Relaxed structures from a DFT study of an N vacancy near the interface of Si3N4 on the polar faces of Al0.25Ga0.75N

They can include metastable forms and reference structures, such as a clean host or a free molecule. Learned potentials proposed many of the starting structures, and made any amorphous part.

A periodic cell (Al20Ga55H21N145Si50, charge +1), relaxed in r2SCAN:
291
Lattice="11.4786 0 0 -0.4415 11.4701 0 -0.3003 -0.2072 23.7841" pbc="T T T"
H 7.188 10.377 0.073
N 10.133 1.176 0.438
N 6.702 1.739 0.589
N 9.087 4.326 0.695
N 3.725 2.777 0.813
N 0.688 3.512 0.794
N 6.029 5.013 0.803
N -0.099 6.615 0.759
N 2.099 8.928 0.813
N 10.53 9.656 0.837
N 1.599 0.43 0.914
N 3.038 5.838 0.946
N 8.254 7.338 0.949
N 5.201 8.073 0.883
N 4.407 11.252 0.9
N 7.458 10.4 1.049
Ga 8.657 2.408 1.14
Al 0.362 1.687 1.33
Al 9.239 10.94 1.329
Ga 3.306 0.933 1.444
Ga 5.559 3.179 1.39
Ga 1.741 7.085 1.407
Ga 3.882 9.428 1.395
Al 0.809 10.198 1.398
Ga 2.479 4.142 1.464
Ga 10.879 4.8 1.453
Ga 7.786 5.538 1.476
Al 4.695 6.297 1.464
Ga 10.058 7.872 1.45
Ga 6.948 8.602 1.551
Ga 6.577 0.155 1.754
N 0.301 1.75 3.246
N 8.683 2.465 3.152
N 9.197 10.915 3.24
N 5.628 3.289 3.322
N 10.907 4.807 3.343
N 0.827 10.078 3.306
N 3.441 0.963 3.386
N 2.524 4.059 3.401
N 7.781 5.525 3.38
N 4.78 6.329 3.368
N 1.691 7.114 3.384
N 10.045 7.842 3.365
N 3.866 9.339 3.357
N 6.912 8.6 3.454
N 6.529 0.193 3.578
Ga 1.633 0.444 3.921
Ga 10.044 1.228 3.921
Ga 9.142 4.245 3.942
Al 2.996 5.829 3.935
Ga 6.956 2.031 4.015
Ga 3.847 2.754 3.995
Ga 0.762 3.497 3.982
Al 6.038 5.047 3.967
Ga -0.077 6.589 4.005
Ga 8.28 7.319 4.014
Al 5.168 8.087 4.004
Al 2.112 8.862 3.98
Ga 10.531 9.646 3.96
Ga 7.472 10.377 4.056
Ga 4.267 11.131 4.066
N 6.071 5.022 5.841
N 2.969 5.829 5.844
N 1.659 0.449 5.88
N 10.057 1.216 5.868
N 6.961 1.958 5.939
N 3.87 2.742 5.922
N 0.746 3.523 5.919
N 9.216 4.266 5.88
N -0.062 6.538 5.941
N 8.299 7.334 5.93
N 5.16 8.122 5.88
N 2.143 8.844 5.878
N 10.514 9.64 5.892
N 7.41 10.424 5.969
N 4.333 11.115 5.996
Al 6.521 0.193 6.543
Ga 8.742 2.482 6.54
Ga 2.538 4.039 6.526
Al 10.95 4.78 6.518
Ga 7.841 5.526 6.5
Ga 4.746 6.308 6.512
Al 1.693 7.085 6.481
Ga 10.084 7.857 6.538
Ga 6.944 8.613 6.532
Al 3.865 9.349 6.532
Ga 3.419 0.953 6.563
Ga 0.35 1.72 6.556
Ga 5.635 3.255 6.556
Ga 0.813 10.131 6.551
Ga 9.199 10.905 6.566
N 6.524 0.197 8.435
N 10.969 4.765 8.405
N 7.811 5.524 8.424
N 1.709 7.078 8.36
N 3.912 9.307 8.408
N 3.408 0.979 8.507
N 0.398 1.676 8.513
N 8.748 2.481 8.461
N 5.62 3.266 8.492
N 2.594 3.982 8.473
N 4.818 6.293 8.459
N 10.088 7.892 8.466
N 6.933 8.601 8.457
N 0.834 10.171 8.507
N 9.202 10.901 8.498
Ga 9.184 4.291 9.043
Ga -0.055 6.579 9.01
Ga 8.302 7.328 9.018
Al 5.21 8.066 9.026
Ga 10.075 1.217 9.124
Ga 6.973 1.977 9.1
Al 3.888 2.729 9.086
Ga 0.821 3.492 9.125
Al 6.097 5.013 9.057
Ga 3.007 5.797 9.067
Ga 2.141 8.836 9.098
Ga 7.418 10.389 9.087
Ga 4.298 11.115 9.064
Al 1.706 0.433 9.153
Ga 10.548 9.672 9.188
N 6.13 4.976 10.944
N -0.025 6.615 10.921
N 8.34 7.343 10.918
N 5.215 8.059 10.899
N 3.916 2.719 10.964
N 9.188 4.29 10.955
N 2.961 5.818 11.001
N 2.181 8.784 11.047
N 7.436 10.389 11.04
N 4.27 11.028 10.997
N 1.69 0.429 11.059
N 10.064 1.277 11.055
N 7.049 1.957 11.06
N 0.813 3.459 11.117
N 10.555 9.733 11.189
Ga 10.965 4.842 11.52
Ga 4.775 6.249 11.536
Ga 6.99 8.572 11.545
Ga 6.471 0.144 11.584
Al 0.355 1.665 11.639
Al 8.791 2.563 11.6
Ga 5.67 3.197 11.61
Ga 7.86 5.592 11.613
Al 1.663 7.047 11.632
Ga 10.095 7.876 11.586
Al 3.932 9.245 11.571
Ga 3.472 0.94 11.699
Ga 2.619 4.018 11.71
Ga 0.942 10.098 11.832
Ga 9.136 11.005 11.76
H 0.233 1.355 13.201
H 3.685 1.088 13.269
N 6.136 0.013 13.421
N 8.966 2.942 13.407
N 10.806 5.191 13.425
N 5.009 6.096 13.427
N 7.001 8.272 13.428
N 3.049 4.149 13.543
N 8.084 5.746 13.535
N 1.392 7.153 13.485
N 9.994 7.809 13.469
N 4.078 8.689 13.496
N 5.634 3.11 13.703
N 1.578 9.843 13.747
N 9.053 -0.007 13.794
H -0.002 4.512 13.843
H 6.612 3.362 13.898
H 4.279 9.622 13.897
Si 9.188 4.563 13.975
Si 8.411 7.406 14.008
Si 5.511 7.605 13.999
Si -0.208 6.824 14.084
H 0.438 2.539 14.173
Si 4.601 4.613 14.155
Si 2.39 8.344 14.22
H 9.353 10.963 14.347
Si 5.676 1.349 14.444
Si 7.002 11.18 14.477
Si 8.887 1.719 14.586
N 0.575 3.315 14.829
Si 2.187 3.826 14.959
Si 0.875 10.594 15.042
N 7.305 1.377 15.169
N 1.536 0.781 15.404
N 10.65 10.621 15.495
N 9.33 4.305 15.64
N 3.358 2.729 15.723
N 5.733 7.647 15.707
N 8.485 7.856 15.716
N 4.707 0.483 15.75
N 10.142 1.815 15.787
N -0.379 6.75 15.811
N 6.639 10.186 15.797
N 4.736 4.807 15.885
N 1.979 5.252 15.905
N 2.847 8.051 15.884
Si 10.753 3.429 15.994
Si 3.062 1.15 16.122
Si -0.095 0.754 16.152
H 9.144 5.041 16.311
Si 7.059 8.587 16.282
N 1.256 9.963 16.635
Si 9.833 7.469 16.726
Si 4.39 7.904 16.651
Si 5.283 10.856 16.735
Si 4.518 3.383 16.823
Si 3.344 5.402 16.844
H 6.408 2.13 16.903
Si 0.705 5.845 16.999
Si -0.377 10.096 17.091
Si 2.519 9.143 17.271
N 4.266 9.559 17.298
N -0.067 4.1 17.385
N 5.703 2.437 17.59
H 6.614 5.972 17.745
N 2.746 1.272 17.807
N 4.03 6.63 17.772
N 10.364 8.776 17.768
N -0.151 0.192 17.863
N 9.257 6.351 17.881
N 3.419 4.093 18.049
N 7.011 8.773 18.025
N 6.832 0.127 18.057
H 2.052 0.612 18.136
H 9.137 2.531 18.455
Si 2.607 2.723 18.727
Si 7.753 6.063 18.664
Si 7.328 10.343 18.747
N 2.161 8.879 18.941
Si 6 1.37 18.971
N 9.93 2.294 19.038
Si -0.257 3.53 18.969
Si 10.36 0.618 19.266
Si 4.281 5.989 19.399
Si 9.989 5.983 19.407
Si 10.121 9.092 19.434
N 8.946 10.559 19.352
N 1.087 2.644 19.535
Si 6.328 8.172 19.549
N 8.477 4.766 19.552
N 4.968 0.201 19.871
N -0.15 5.084 19.859
N 4.803 7.607 19.893
N 5.473 4.836 19.955
N 3.623 2.491 20.087
N 7.372 7.014 20.137
Si 3.177 8.04 20.101
N 6.442 2.508 20.247
N 9.866 7.572 20.172
N 6.428 9.782 20.23
Si 1.699 10.041 20.171
N 2.721 6.312 20.301
N -0.006 9.766 20.326
Si 7.146 4.128 20.374
N 2.186 0.248 20.491
Si 4.899 3.386 20.632
Si 3.718 0.926 20.702
Si 1.081 1.524 20.869
Si 1.123 5.859 20.885
Si 4.813 10.301 20.855
H -0.379 10.5 20.94
N 10.992 0.828 21.037
N 3.226 9.485 21.094
Si 8.604 7.44 21.331
H 0.213 8.123 21.333
H 7.619 1.05 21.71
Si 7.322 10.237 21.742
N 8.406 0.411 21.847
N 0.565 7.285 21.777
N 7.266 4.287 22.122
N 8.223 8.878 22.154
Si 9.836 1.284 22.32
N 1.627 2.394 22.285
N 10.081 3.066 22.338
N 4.482 3.735 22.275
N 9.399 6.04 22.319
N 5.659 10.654 22.347
N 4.096 1.096 22.371
N 0.698 4.992 22.369
H 5.491 6.195 22.422
Si 8.884 4.386 22.72
Si 0.336 3.43 22.83
Si 5.724 4.797 22.842
Si -0.383 6.286 22.797
Si 3.315 2.56 22.871
Si 5.31 0.368 23.31
H 4.942 7.867 23.646
H 1.823 8.663 23.574
H 10.155 9.395 23.599
H 7.943 7.229 23.72

A periodic cell (Al20Ga55H21N145Si50, charge -1), relaxed in r2SCAN:
291
Lattice="11.4786 0 0 -0.4415 11.4701 0 -0.3003 -0.2072 23.7841" pbc="T T T"
H 7.256 10.325 0.017
N 10.194 1.208 0.476
N 0.015 6.604 0.636
N 9.164 4.405 0.687
N 6.983 1.986 0.789
N 3.831 2.726 0.836
N 0.743 3.527 0.844
N 6.083 5.037 0.769
N 10.553 9.676 0.827
N 4.3 11.086 0.768
N 8.295 7.375 0.922
N 5.234 8.048 0.907
N 2.113 8.894 0.856
N 1.63 0.417 0.95
N 3.09 5.811 0.969
N 7.46 10.429 1.001
Ga 8.738 2.5 1.232
Al 0.4 1.685 1.346
Al 9.243 10.973 1.303
Ga 6.528 0.282 1.416
Ga 3.356 0.9 1.423
Ga 5.684 3.199 1.392
Ga 10.935 4.859 1.426
Ga 7.829 5.574 1.442
Al 4.757 6.274 1.449
Ga 1.778 7.051 1.401
Ga 10.127 7.855 1.356
Al 0.831 10.186 1.408
Ga 2.568 4.099 1.458
Ga 6.979 8.637 1.533
Ga 3.888 9.336 1.48
N 9.22 10.939 3.227
N 0.351 1.755 3.268
N 8.782 2.515 3.251
N 10.954 4.837 3.336
N 10.091 7.844 3.312
N 0.852 10.076 3.324
N 6.519 0.207 3.367
N 3.485 0.956 3.376
N 5.656 3.324 3.355
N 2.568 4.055 3.409
N 7.818 5.548 3.369
N 4.819 6.332 3.373
N 1.728 7.111 3.394
N 6.939 8.616 3.445
N 3.889 9.323 3.412
Ga 1.678 0.446 3.908
Ga 10.09 1.243 3.935
Ga 6.99 2.014 3.923
Al 3.037 5.827 3.924
Ga 10.538 9.653 3.929
Ga 3.897 2.753 3.982
Ga 0.798 3.514 3.97
Ga 9.19 4.283 3.955
Al 6.081 5.058 3.971
Ga -0.043 6.606 3.998
Ga 8.32 7.344 3.977
Al 5.207 8.082 4.007
Al 2.13 8.858 3.994
Ga 7.448 10.436 3.96
Ga 4.336 11.144 4.025
N 1.688 0.459 5.885
N 10.09 1.226 5.89
N 6.981 1.956 5.897
N 3.89 2.748 5.926
N 0.77 3.54 5.924
N 9.243 4.298 5.905
N 6.1 5.042 5.856
N 2.994 5.84 5.851
N -0.038 6.556 5.948
N 8.326 7.359 5.913
N 5.184 8.13 5.888
N 2.159 8.853 5.896
N 10.529 9.652 5.88
N 7.415 10.455 5.914
N 4.363 11.128 5.979
Al 6.54 0.212 6.526
Ga 8.754 2.496 6.51
Ga 5.664 3.257 6.53
Ga 2.565 4.048 6.522
Al 10.976 4.798 6.521
Ga 7.865 5.556 6.496
Ga 4.769 6.319 6.515
Al 1.716 7.094 6.487
Ga 10.106 7.873 6.529
Ga 6.968 8.644 6.5
Al 3.887 9.366 6.52
Ga 0.826 10.145 6.544
Ga 9.203 10.915 6.538
Ga 3.447 0.962 6.558
Ga 0.379 1.734 6.555
N 6.531 0.214 8.429
N 10.987 4.785 8.415
N 7.819 5.55 8.429
N 1.723 7.094 8.375
N 6.938 8.625 8.442
N 3.918 9.327 8.408
N 3.417 0.997 8.519
N 0.412 1.694 8.524
N 8.751 2.498 8.451
N 5.626 3.282 8.487
N 2.607 4.002 8.481
N 4.824 6.313 8.472
N 10.1 7.909 8.469
N 0.842 10.188 8.514
N 9.205 10.911 8.488
Ga 9.193 4.309 9.026
Ga -0.043 6.599 9.019
Ga 8.307 7.357 9.008
Al 5.217 8.088 9.028
Ga 10.081 1.231 9.106
Ga 6.973 1.995 9.092
Al 3.895 2.752 9.101
Ga 0.837 3.51 9.13
Al 6.102 5.029 9.052
Ga 3.017 5.811 9.085
Ga 2.15 8.856 9.11
Ga 7.42 10.406 9.083
Ga 4.304 11.131 9.065
Al 1.714 0.448 9.164
Ga 10.555 9.692 9.186
N 9.188 4.311 10.944
N 6.124 4.997 10.944
N -0.019 6.637 10.936
N 8.335 7.378 10.912
N 5.206 8.084 10.912
N 10.06 1.29 11.046
N 3.902 2.757 10.995
N 2.962 5.836 11.027
N 7.423 10.408 11.041
N 4.259 11.045 11.002
N 1.683 0.445 11.082
N 7.033 1.978 11.06
N 0.813 3.483 11.126
N 2.178 8.805 11.072
N 10.555 9.754 11.197
Ga 10.964 4.861 11.521
Ga 6.458 0.165 11.594
Al 0.346 1.693 11.646
Al 8.781 2.577 11.572
Ga 5.663 3.226 11.639
Ga 7.857 5.621 11.586
Ga 4.778 6.27 11.558
Ga 10.092 7.897 11.585
Ga 6.979 8.592 11.563
Al 3.926 9.264 11.61
Ga 3.467 0.963 11.71
Al 1.668 7.068 11.665
Ga 2.6 4.05 11.776
Ga 9.125 11.019 11.757
Ga 0.94 10.112 11.875
H 0.218 1.453 13.215
H 3.681 1.111 13.283
N 6.082 0.01 13.424
N 8.94 2.94 13.373
N 10.79 5.197 13.434
N 6.981 8.284 13.447
N 8.075 5.777 13.497
N 5.002 6.112 13.451
N 1.395 7.155 13.524
N 9.989 7.825 13.466
N 2.95 4.26 13.637
N 4.061 8.692 13.552
N 5.572 3.142 13.73
N 9.015 -0.023 13.79
N 1.578 9.83 13.814
H 6.544 3.395 13.946
H -0.024 4.529 13.867
Si 9.147 4.566 13.928
Si 8.404 7.426 14.011
Si 5.493 7.618 14.047
H 4.258 9.625 13.951
Si -0.217 6.843 14.091
Si 4.539 4.66 14.213
H 0.438 2.613 14.26
Si 2.382 8.336 14.313
H 9.312 10.956 14.345
Si 5.608 1.345 14.465
Si 8.837 1.71 14.549
Si 6.949 11.174 14.483
N 0.534 3.363 14.954
N 7.264 1.38 15.137
Si 2.152 3.888 15.099
Si 0.921 10.603 15.122
N 1.528 0.809 15.374
N 9.194 4.298 15.587
N 10.697 10.619 15.561
N 10.089 1.796 15.739
N 3.368 2.744 15.704
N 8.484 7.884 15.716
N 4.661 0.468 15.781
N -0.397 6.789 15.808
N 5.701 7.657 15.755
N 6.587 10.178 15.793
N 4.677 4.862 15.938
Si 10.606 3.418 15.999
N 2.811 8.043 15.996
Si -0.1 0.792 16.137
Si 3.021 1.186 16.152
H 9.054 5.084 16.21
N 1.911 5.236 16.194
Si 7.049 8.592 16.306
Si 9.847 7.587 16.739
Si 4.373 7.927 16.739
Si 4.519 3.38 16.842
N 1.348 10.055 16.765
Si 5.272 10.866 16.794
H 6.419 2.108 16.917
Si 3.377 5.418 17.033
Si 0.439 5.725 17.021
Si -0.301 10.203 17.185
N 11.061 4.116 17.436
N 4.259 9.566 17.397
Si 2.522 9.144 17.497
N 5.689 2.399 17.573
H 6.954 6.097 17.722
N 2.593 1.375 17.796
N 10.44 8.874 17.832
N -0.123 0.328 17.867
N 4.022 6.716 17.938
N 6.864 0.141 18.034
N 9.525 6.474 17.962
N 7.106 8.785 18.014
N 3.466 4.038 18.054
H 2.043 0.636 18.206
H 8.763 2.179 18.558
Si 8.074 6.058 18.689
Si 7.394 10.378 18.739
Si 2.668 2.757 18.801
Si 10.106 3.928 18.904
Si 5.927 1.32 19.005
N 9.666 2.23 19.022
Si 10.959 6.644 19.119
N 8.411 4.472 19.235
N 2.083 8.852 19.217
Si 10.376 0.7 19.28
N 9.009 10.673 19.345
Si 10.149 9.285 19.532
Si 6.527 8.131 19.578
Si 4.221 6.343 19.661
N 5.003 -0.029 19.811
N -0.431 5.053 19.846
N 1.328 3.057 19.86
N 3.842 2.328 19.962
N 5.398 4.959 20.021
N 2.486 5.965 20.143
N 7.534 6.888 20.127
Si 1.416 7.376 20.085
N 4.903 7.958 20.11
N 6.416 2.536 20.217
N 9.954 7.771 20.183
N 6.661 9.768 20.178
Si 7.121 4.113 20.283
N 2.162 0.362 20.37
Si 1.731 10.11 20.424
Si 1.145 4.712 20.472
N 0 9.927 20.47
Si 3.796 0.775 20.649
Si 4.903 3.417 20.601
Si 4.806 9.764 20.648
Si 1.14 1.63 20.92
N 11.006 0.954 21.012
H -0.37 10.724 21.002
Si 8.762 7.4 21.314
N 3.159 9.914 21.514
H 0.201 8.386 21.798
Si 7.289 10.104 21.774
N 0.78 7.547 21.858
N 8.38 0.305 22
N 7.346 4.361 22.039
N 0.77 4.872 22.202
N 8.245 8.771 22.191
H 7.566 0.857 22.291
N 4.087 0.969 22.333
N 4.508 3.673 22.266
N 9.566 6.046 22.256
N 5.55 10.169 22.263
Si 9.817 1.28 22.36
N 1.673 2.322 22.415
N 10.11 3.059 22.38
H 5.461 6.173 22.412
Si -0.162 6.28 22.608
Si 8.96 4.432 22.69
Si 5.764 4.778 22.792
Si 4.061 10.846 22.797
Si 3.428 2.437 22.896
Si 0.373 3.385 22.898
H 1.842 8.608 23.616
H 10.178 9.429 23.587
H 7.957 7.327 23.692
H 4.964 7.893 23.669

A periodic cell (Al20Ga55H21N145Si50, net moment 1 μB), relaxed in r2SCAN:
291
Lattice="11.4786 0 0 -0.4415 11.4701 0 -0.3003 -0.2072 23.7841" pbc="T T T"
H 7.277 10.315 0.012
N 10.196 1.214 0.468
N 0.023 6.619 0.601
N 9.165 4.415 0.676
N 6.986 1.993 0.771
N 3.833 2.733 0.826
N 0.745 3.535 0.831
N 6.083 5.043 0.764
N 2.117 8.904 0.841
N 10.557 9.686 0.818
N 4.299 11.094 0.759
N 1.633 0.426 0.933
N 3.094 5.819 0.943
N 8.298 7.381 0.92
N 5.239 8.056 0.901
N 7.465 10.434 0.997
Ga 8.736 2.508 1.233
Al 0.404 1.691 1.343
Ga 10.13 7.867 1.348
Al 9.247 10.979 1.305
Ga 6.532 0.289 1.409
Ga 3.357 0.908 1.421
Ga 5.688 3.203 1.389
Ga 10.939 4.869 1.414
Ga 7.83 5.582 1.441
Al 4.756 6.283 1.445
Ga 1.785 7.059 1.389
Al 0.836 10.197 1.402
Ga 2.574 4.11 1.451
Ga 6.981 8.644 1.536
Ga 3.893 9.344 1.478
N 8.786 2.523 3.243
N 9.225 10.948 3.223
N 0.356 1.764 3.26
N 5.66 3.331 3.347
N 10.959 4.848 3.321
N 10.097 7.853 3.3
N 0.857 10.086 3.314
N 6.524 0.216 3.357
N 3.489 0.965 3.369
N 2.572 4.065 3.398
N 7.822 5.556 3.364
N 4.82 6.339 3.365
N 1.733 7.12 3.379
N 6.944 8.623 3.443
N 3.893 9.331 3.406
Ga 1.682 0.455 3.907
Ga 10.095 1.252 3.931
Ga 6.994 2.022 3.92
Ga 9.195 4.292 3.95
Al 3.04 5.837 3.922
Ga 10.545 9.661 3.925
Ga 3.901 2.763 3.976
Ga 0.803 3.524 3.962
Al 6.084 5.066 3.966
Ga -0.037 6.615 3.99
Ga 8.326 7.352 3.973
Al 5.211 8.089 4.003
Al 2.135 8.867 3.988
Ga 7.452 10.445 3.957
Ga 4.341 11.153 4.02
N 2.998 5.85 5.845
N 1.693 0.468 5.88
N 10.096 1.236 5.884
N 6.987 1.965 5.891
N 3.895 2.758 5.919
N 0.774 3.55 5.915
N 9.249 4.307 5.897
N 6.105 5.051 5.85
N -0.032 6.565 5.939
N 8.333 7.368 5.907
N 5.189 8.138 5.883
N 2.163 8.861 5.889
N 10.535 9.66 5.875
N 7.421 10.464 5.91
N 4.368 11.137 5.972
Al 6.546 0.221 6.519
Ga 0.385 1.743 6.548
Ga 8.759 2.506 6.504
Ga 5.669 3.267 6.523
Ga 2.569 4.057 6.514
Al 10.981 4.808 6.515
Ga 7.871 5.565 6.49
Ga 4.774 6.328 6.509
Al 1.721 7.104 6.483
Ga 10.112 7.882 6.523
Ga 6.974 8.652 6.494
Al 3.893 9.374 6.514
Ga 0.832 10.154 6.54
Ga 9.209 10.924 6.532
Ga 3.453 0.971 6.55
N 6.537 0.222 8.423
N 8.758 2.508 8.446
N 10.992 4.796 8.41
N 7.827 5.56 8.425
N 1.728 7.104 8.372
N 6.946 8.632 8.437
N 3.924 9.335 8.403
N 3.423 1.007 8.512
N 0.419 1.704 8.519
N 5.633 3.291 8.48
N 2.613 4.011 8.474
N 4.83 6.323 8.467
N 10.107 7.918 8.465
N 0.848 10.198 8.512
N 9.212 10.92 8.482
Ga 9.2 4.319 9.019
Al 6.109 5.038 9.042
Ga -0.037 6.609 9.014
Ga 8.315 7.367 9.004
Al 5.224 8.097 9.021
Ga 10.088 1.24 9.097
Ga 6.98 2.003 9.082
Al 3.901 2.761 9.089
Ga 0.842 3.521 9.12
Ga 3.024 5.821 9.075
Ga 2.157 8.865 9.102
Ga 7.428 10.414 9.072
Ga 4.31 11.141 9.053
Al 1.721 0.459 9.158
Ga 10.561 9.7 9.177
N 9.195 4.321 10.942
N 6.132 5.007 10.935
N -0.013 6.648 10.937
N 8.345 7.388 10.912
N 5.217 8.094 10.908
N 10.069 1.299 11.04
N 3.908 2.767 10.986
N 2.97 5.846 11.02
N 7.431 10.415 11.032
N 4.264 11.055 10.992
N 1.693 0.458 11.084
N 7.04 1.984 11.053
N 0.818 3.496 11.119
N 2.186 8.814 11.069
N 10.563 9.761 11.195
Ga 10.971 4.871 11.511
Ga 4.786 6.28 11.544
Ga 6.466 0.17 11.578
Al 0.352 1.707 11.639
Al 8.788 2.584 11.561
Ga 5.672 3.235 11.622
Ga 7.862 5.629 11.574
Ga 10.101 7.908 11.584
Ga 6.989 8.602 11.557
Al 3.935 9.275 11.598
Ga 3.481 0.975 11.697
Al 1.678 7.077 11.656
Ga 9.132 11.027 11.741
Ga 2.606 4.059 11.756
Ga 0.947 10.122 11.859
H 0.223 1.486 13.212
H 3.741 1.134 13.278
N 6.08 -0.009 13.407
N 8.945 2.946 13.366
N 10.798 5.208 13.437
N 5.007 6.118 13.441
N 6.993 8.292 13.449
N 8.082 5.784 13.491
N 1.409 7.158 13.524
N 10.003 7.831 13.478
N 4.069 8.699 13.548
N 2.954 4.264 13.625
N 5.573 3.147 13.713
N 9.015 -0.018 13.78
N 1.581 9.834 13.809
H 6.545 3.392 13.936
H -0.014 4.537 13.856
Si 9.149 4.57 13.914
H 4.272 9.636 13.938
Si 8.412 7.427 14.006
Si 5.501 7.623 14.036
Si -0.199 6.851 14.08
H 0.428 2.628 14.245
Si 4.549 4.662 14.191
Si 2.394 8.348 14.301
H 9.31 10.96 14.332
Si 5.59 1.336 14.429
Si 8.826 1.709 14.532
Si 6.947 11.174 14.467
N 0.537 3.363 14.958
N 7.25 1.38 15.11
Si 2.166 3.867 15.076
Si 0.917 10.605 15.111
N 1.525 0.812 15.359
N 9.196 4.307 15.579
N 10.695 10.622 15.562
N 10.081 1.796 15.726
N 3.372 2.736 15.688
N 5.709 7.657 15.749
N 8.496 7.875 15.723
N 4.656 0.459 15.763
N -0.371 6.803 15.832
N 6.592 10.181 15.784
N 4.686 4.856 15.92
Si 10.592 3.408 15.982
N 2.812 8.049 15.992
Si -0.101 0.8 16.116
Si 3.024 1.178 16.136
H 9.036 5.092 16.195
N 1.929 5.231 16.179
Si 7.054 8.598 16.295
Si 9.859 7.617 16.746
Si 4.381 7.933 16.728
Si 4.526 3.372 16.82
N 1.347 10.067 16.76
Si 5.276 10.873 16.777
H 6.435 2.112 16.905
Si 0.44 5.657 16.921
Si 3.405 5.414 17.016
Si -0.298 10.228 17.187
N 11.066 4.133 17.421
N 4.264 9.569 17.39
Si 2.532 9.159 17.468
N 5.694 2.398 17.552
H 7.004 6.104 17.666
N 2.6 1.373 17.781
N 10.432 8.903 17.839
N -0.118 0.358 17.859
N 4.032 6.716 17.922
N 6.855 0.143 18.02
N 3.471 4.035 18.032
N 9.568 6.49 17.979
N 7.116 8.79 18.006
H 2.058 0.634 18.199
Si 8.081 6.068 18.675
Si 7.387 10.391 18.725
Si 2.676 2.754 18.782
Si 10.099 3.937 18.89
Si 5.922 1.328 18.984
N 9.674 2.256 19.001
H 8.684 2.24 19.225
N 8.422 4.495 19.245
Si 10.831 6.683 19.233
N 2.069 8.85 19.192
Si 10.383 0.719 19.269
N 9.001 10.701 19.34
Si 10.136 9.329 19.532
Si 4.228 6.349 19.64
Si 6.52 8.146 19.564
N 5.001 -0.022 19.799
N 1.326 3.057 19.837
N -0.417 5.074 19.816
N 3.851 2.331 19.944
N 5.394 4.967 20.003
Si 1.439 7.38 20.003
N 2.465 5.959 20.084
N 7.528 6.895 20.105
N 4.898 7.964 20.095
N 6.432 2.554 20.192
N 9.919 7.822 20.217
N 6.66 9.778 20.166
Si 7.107 4.151 20.28
N 2.161 0.367 20.351
Si 1.73 10.117 20.418
Si 1.153 4.698 20.46
N -0.002 9.937 20.466
Si 3.796 0.781 20.638
Si 4.907 3.418 20.592
Si 4.8 9.777 20.637
Si 1.137 1.629 20.913
N 11.006 0.946 21.015
H -0.364 10.743 20.997
Si 8.72 7.406 21.337
N 3.151 9.916 21.5
N 0.754 7.512 21.734
H 0.191 8.364 21.7
Si 7.268 10.117 21.771
N 8.374 0.313 21.997
N 7.338 4.382 22.03
N 0.764 4.867 22.177
N 9.562 6.046 22.227
N 8.203 8.771 22.198
N 5.537 10.178 22.248
H 7.571 0.854 22.339
N 4.083 0.975 22.319
N 4.508 3.678 22.251
Si 9.817 1.276 22.373
N 1.675 2.329 22.398
N 10.105 3.061 22.365
H 5.447 6.176 22.402
Si -0.164 6.273 22.584
Si 8.953 4.431 22.686
Si 5.755 4.786 22.795
Si 4.054 10.854 22.793
Si 3.428 2.442 22.89
Si 0.371 3.383 22.889
H 1.867 8.64 23.602
H 10.191 9.448 23.578
H 7.946 7.337 23.693
H 4.97 7.902 23.664
